Relaxed structures from a DFT study of N on Se's site beside N on Se's site across the layer in free-standing monolayer 2H-WSe2

They can include metastable forms and reference structures, such as a clean host or a free molecule. Learned potentials proposed many of the starting structures, and made any amorphous part.

A slab (N2Se70W36), relaxed in rev-vdW-DF2:
108
Lattice="19.8263 0 0 -9.9132 17.1701 0 0 0 19" pbc="T T F"
Se 3.264 1.919 7.8
Se 6.596 1.911 7.816
Se 9.913 1.909 7.824
Se 13.231 1.911 7.816
Se 16.563 1.92 7.799
Se -1.642 4.728 7.8
Se 1.642 4.728 7.8
Se 4.951 4.766 7.829
Se 8.259 4.768 7.819
Se 11.567 4.768 7.818
Se 14.876 4.766 7.829
Se -3.3 7.618 7.816
Se 0 7.606 7.829
Se 3.3 7.618 7.817
Se 6.606 7.63 7.819
Se 9.913 7.631 7.823
Se 13.22 7.631 7.819
Se -4.957 10.492 7.824
Se -1.652 10.486 7.821
Se 1.652 10.486 7.821
Se 4.957 10.492 7.824
Se 8.26 10.495 7.819
Se 11.566 10.495 7.819
Se -6.618 13.365 7.816
Se -3.311 13.358 7.821
Se 0 13.354 7.823
Se 3.31 13.358 7.82
Se 6.618 13.364 7.816
Se 9.913 13.361 7.829
Se -8.291 16.246 7.8
Se -4.979 16.229 7.829
Se -1.659 16.22 7.821
Se 1.658 16.22 7.82
Se 4.979 16.229 7.828
Se 8.292 16.245 7.8
N 0 1.908 8.718
W 0 0.003 9.5
W 3.263 0.024 9.5
W 6.601 0.009 9.501
W 9.913 -0.001 9.5
W 13.226 0.009 9.5
W 16.563 0.024 9.499
W 4.936 2.848 9.501
W 14.89 2.848 9.5
W -1.649 2.86 9.5
W 1.649 2.86 9.5
W 8.251 2.861 9.501
W 11.575 2.861 9.5
W -3.283 5.712 9.5
W 0 5.676 9.5
W 3.283 5.712 9.501
W 6.61 5.724 9.501
W 9.913 5.719 9.501
W 13.216 5.724 9.5
W -4.951 8.577 9.501
W -1.656 8.573 9.501
W 1.656 8.573 9.501
W 4.951 8.577 9.501
W 8.258 8.587 9.501
W 11.569 8.587 9.501
W -3.303 11.447 9.501
W 0 11.441 9.501
W 3.303 11.447 9.501
W 9.913 11.445 9.501
W -6.614 11.455 9.501
W 6.614 11.455 9.5
W -8.259 14.333 9.5
W -4.969 14.311 9.501
W -1.657 14.311 9.501
W 1.657 14.311 9.5
W 4.969 14.311 9.5
W 8.259 14.333 9.5
N 0 1.908 10.282
Se 3.263 1.92 11.201
Se 6.596 1.911 11.185
Se 9.913 1.909 11.177
Se 13.231 1.911 11.184
Se 16.563 1.919 11.2
Se -1.642 4.728 11.2
Se 1.642 4.728 11.201
Se 4.951 4.766 11.172
Se 8.259 4.768 11.182
Se 11.567 4.768 11.182
Se 14.876 4.766 11.171
Se -3.3 7.618 11.184
Se 0 7.605 11.172
Se 3.3 7.618 11.185
Se 6.607 7.63 11.183
Se 9.913 7.631 11.178
Se 13.22 7.63 11.182
Se -4.958 10.492 11.177
Se -1.652 10.486 11.181
Se 1.652 10.486 11.181
Se 4.957 10.492 11.177
Se 8.26 10.495 11.182
Se 11.566 10.495 11.182
Se -6.618 13.365 11.185
Se -3.311 13.358 11.181
Se 0 13.355 11.178
Se 3.311 13.358 11.18
Se 6.618 13.365 11.184
Se 9.913 13.362 11.172
Se -8.292 16.246 11.201
Se -4.979 16.229 11.172
Se -1.658 16.22 11.18
Se 1.659 16.22 11.18
Se 4.979 16.229 11.171
Se 8.291 16.246 11.2

A slab (N2Se70W36, charge -1, net moment 1 μB), relaxed in rev-vdW-DF2:
108
Lattice="19.8263 0 0 -9.9132 17.1701 0 0 0 19" pbc="T T F"
Se 3.229 1.919 7.821
Se 6.582 1.91 7.821
Se 9.913 1.909 7.824
Se 13.244 1.91 7.82
Se 16.597 1.919 7.819
Se -1.624 4.699 7.82
Se 1.624 4.699 7.821
Se 4.942 4.761 7.823
Se 8.255 4.766 7.822
Se 11.571 4.766 7.822
Se 14.884 4.761 7.822
Se -3.293 7.608 7.821
Se 0 7.605 7.82
Se 3.293 7.607 7.822
Se 6.603 7.628 7.823
Se 9.913 7.631 7.823
Se 13.224 7.629 7.822
Se -4.957 10.492 7.825
Se -1.652 10.484 7.824
Se 1.652 10.484 7.824
Se 4.957 10.492 7.824
Se 8.26 10.499 7.822
Se 11.566 10.499 7.822
Se -6.623 13.376 7.821
Se -3.312 13.359 7.824
Se 0 13.354 7.823
Se 3.312 13.359 7.823
Se 6.624 13.376 7.82
Se 9.913 13.371 7.822
Se -4.979 16.229 7.819
Se -1.66 16.22 7.823
Se 1.659 16.22 7.822
Se 4.979 16.229 7.818
Se -8.308 16.276 7.82
Se 8.309 16.276 7.82
N 0 1.908 8.392
W 3.279 0.015 9.5
W 6.592 0.003 9.501
W 9.913 0 9.5
W 13.234 0.003 9.499
W 16.547 0.015 9.498
W 0 0.176 9.499
W -1.5 2.774 9.499
W 1.499 2.774 9.5
W 4.922 2.859 9.501
W 8.248 2.857 9.501
W 11.578 2.857 9.5
W 14.904 2.859 9.499
W -3.285 5.695 9.5
W 0 5.694 9.5
W 3.285 5.695 9.501
W 6.6 5.718 9.501
W 9.913 5.72 9.501
W 13.226 5.719 9.5
W -4.946 8.576 9.501
W -1.647 8.569 9.501
W 1.647 8.569 9.501
W 4.946 8.576 9.501
W 8.258 8.587 9.501
W 11.569 8.587 9.501
W -3.305 11.447 9.501
W 0 11.443 9.501
W 3.305 11.447 9.501
W -6.611 11.46 9.501
W 6.611 11.46 9.5
W 9.913 11.456 9.501
W -8.276 14.339 9.5
W -4.968 14.321 9.501
W -1.656 14.31 9.501
W 1.656 14.31 9.5
W 4.968 14.321 9.499
W 8.276 14.339 9.499
N 0 1.908 10.606
Se 3.229 1.919 11.18
Se 6.582 1.91 11.18
Se 9.914 1.909 11.177
Se 13.244 1.909 11.178
Se 16.597 1.919 11.178
Se -1.625 4.698 11.179
Se 1.624 4.698 11.18
Se 4.942 4.761 11.179
Se 8.256 4.766 11.179
Se 11.571 4.765 11.179
Se 14.885 4.761 11.178
Se -3.293 7.607 11.18
Se 0 7.604 11.182
Se 3.293 7.607 11.181
Se 6.603 7.628 11.18
Se 9.913 7.631 11.179
Se 13.224 7.628 11.179
Se -4.958 10.492 11.178
Se -1.652 10.484 11.179
Se 1.652 10.484 11.179
Se 4.958 10.493 11.177
Se 8.26 10.5 11.179
Se 11.566 10.5 11.179
Se -6.624 13.377 11.18
Se -3.312 13.359 11.179
Se 0 13.355 11.179
Se 3.312 13.359 11.178
Se 6.624 13.377 11.179
Se 9.913 13.372 11.178
Se -4.98 16.23 11.182
Se -1.66 16.221 11.178
Se 1.66 16.221 11.177
Se 4.98 16.23 11.18
Se -8.309 16.276 11.179
Se 8.308 16.276 11.178

A slab (N2Se70W36, charge -2), relaxed in rev-vdW-DF2:
108
Lattice="19.8263 0 0 -9.9132 17.1701 0 0 0 19" pbc="T T F"
Se 3.215 1.92 7.829
Se 6.578 1.908 7.823
Se 9.912 1.908 7.823
Se 13.248 1.908 7.82
Se 16.612 1.92 7.826
Se -1.617 4.687 7.828
Se 1.618 4.687 7.829
Se 4.937 4.759 7.822
Se 8.253 4.765 7.824
Se 11.572 4.765 7.822
Se 14.889 4.759 7.819
Se -3.289 7.605 7.823
Se 0 7.602 7.821
Se 3.289 7.604 7.825
Se 6.6 7.627 7.825
Se 9.913 7.631 7.824
Se 13.226 7.628 7.823
Se -4.956 10.493 7.824
Se -1.651 10.484 7.824
Se 1.651 10.483 7.825
Se 4.956 10.492 7.825
Se 8.26 10.501 7.823
Se 11.567 10.502 7.823
Se -6.624 13.381 7.822
Se -3.312 13.359 7.824
Se 0 13.354 7.822
Se 3.311 13.359 7.822
Se 6.624 13.38 7.821
Se 9.914 13.376 7.819
Se -4.982 16.231 7.82
Se -1.661 16.22 7.823
Se 1.659 16.219 7.821
Se 4.982 16.23 7.816
Se -8.316 16.288 7.828
Se 8.317 16.288 7.826
N -0.001 1.908 8.281
W 3.28 0.014 9.501
W 6.591 0 9.501
W 9.913 -0.001 9.499
W 13.235 0 9.498
W 16.546 0.014 9.498
W 0 0.262 9.5
W -1.427 2.731 9.5
W 1.425 2.731 9.501
W 4.92 2.862 9.502
W 8.248 2.854 9.501
W 11.579 2.854 9.498
W 14.906 2.862 9.498
W -3.287 5.692 9.5
W 0 5.695 9.502
W 3.287 5.692 9.503
W 6.597 5.716 9.502
W 9.913 5.719 9.5
W 13.23 5.716 9.499
W -4.943 8.577 9.5
W -1.644 8.57 9.502
W 1.644 8.57 9.503
W 4.943 8.578 9.502
W 8.257 8.587 9.501
W 11.569 8.587 9.5
W -3.304 11.447 9.501
W 0 11.444 9.501
W 3.304 11.447 9.501
W -6.609 11.462 9.5
W 6.609 11.462 9.5
W 9.913 11.46 9.5
W -8.28 14.339 9.5
W -4.965 14.324 9.501
W -1.654 14.31 9.501
W 1.654 14.31 9.499
W 4.965 14.323 9.498
W 8.28 14.339 9.498
N -0.001 1.909 10.719
Se 3.215 1.92 11.174
Se 6.579 1.908 11.179
Se 9.914 1.908 11.175
Se 13.248 1.908 11.176
Se 16.61 1.919 11.171
Se -1.619 4.686 11.174
Se 1.618 4.686 11.175
Se 4.938 4.758 11.182
Se 8.255 4.764 11.178
Se 11.573 4.764 11.176
Se 14.888 4.758 11.179
Se -3.29 7.605 11.179
Se 0 7.602 11.184
Se 3.29 7.605 11.181
Se 6.601 7.628 11.179
Se 9.914 7.631 11.177
Se 13.225 7.627 11.177
Se -4.957 10.493 11.177
Se -1.652 10.485 11.179
Se 1.652 10.485 11.179
Se 4.957 10.494 11.177
Se 8.26 10.502 11.177
Se 11.566 10.502 11.177
Se -6.624 13.381 11.178
Se -3.312 13.36 11.178
Se 0 13.355 11.179
Se 3.312 13.36 11.177
Se 6.624 13.381 11.177
Se 9.913 13.376 11.179
Se -4.982 16.231 11.182
Se -1.66 16.22 11.177
Se 1.661 16.22 11.176
Se 4.981 16.231 11.179
Se -8.316 16.287 11.173
Se 8.315 16.287 11.172
